Tl2MgZnH6 (Fm-3m)

This crystal was derived from RbMgH3 (Pm-3m; itself a randomly generated crystal) by replacing 50% of the Mg by Zn in an ordered pattern, then replacing Rb by Tl.

PBEsol: plane-wave DFT (GPAW), gave the structure
HSE06@PBE: hybrid DFT (GPAW), at the PBEsol geometry
PET-OMat-S: machine-learned potential, relaxed for itself
mBJ: DFT with a model potential (VASP), at the PBEsol geometry

Computing times, on virtual CPUs of a shared server
Method | k-points | One run
PBEsol (GPAW) | 7×7×7 | 70 s on 2 CPUs
mBJ (VASP) | 7×7×7 | not given
HSE06@PBE (GPAW) | 4×4×4 | 2.3 min on 2 CPUs
PET-OMat-S | n/a | under 1 s on 1 CPU
One run is the wall time to compute the 10-atom cell from scratch, at fixed geometry with those k-points, plus any analysis of its bands, orbitals and charges, which differs between methods.

Spin-orbit coupling is left out of the properties listed below, though the crystal holds Tl.

The crystal is cubic (Fm-3m). Its primitive cell in POSCAR format:
Tl2MgZnH6
1.0
3.9008 0 3.9008
0 3.9008 3.9008
-3.9008 0 3.9008
H Zn Mg Tl
6 1 1 2
Direct
0.0132 0.5 0.9868
0.4868 0.5 0.5132
0.0132 0.5 0.5132
0.4868 0.5 0.9868
0.4868 0.0264 0.9868
0.0132 0.9736 0.5132
0.25 0.5 0.75
0.75 0.5 0.25
0 0 0
0.5 0 0.5

Mg has 6 H at 2.05 Å; Zn has 6 H at 1.85 Å.

Property | Method and value
Band gap (eV) | PBEsol gives 0.65, HSE06@PBE gives 1.29, mBJ gives 1.91
Formation energy (eV/atom) | PBEsol gives 0.159, PET-OMat-S gives 0.164
Volume per atom (Å³) | PBEsol gives 11.87, PET-OMat-S gives 12.67
Bulk modulus (GPa) | PET-OMat-S gives 44
Harmonic-mean electron mass (m_e) | PBEsol gives 0.240, mBJ gives 0.291
Harmonic-mean hole mass (m_e) | PBEsol gives 0.49, mBJ gives 0.52

In PBEsol the valence edge is mainly Tl s and H s; the conduction edge is mainly Tl p.

At 0 K, PET-OMat-S finds no imaginary vibration in a supercell of 80 atoms. In PBEsol it is unstable against its elements.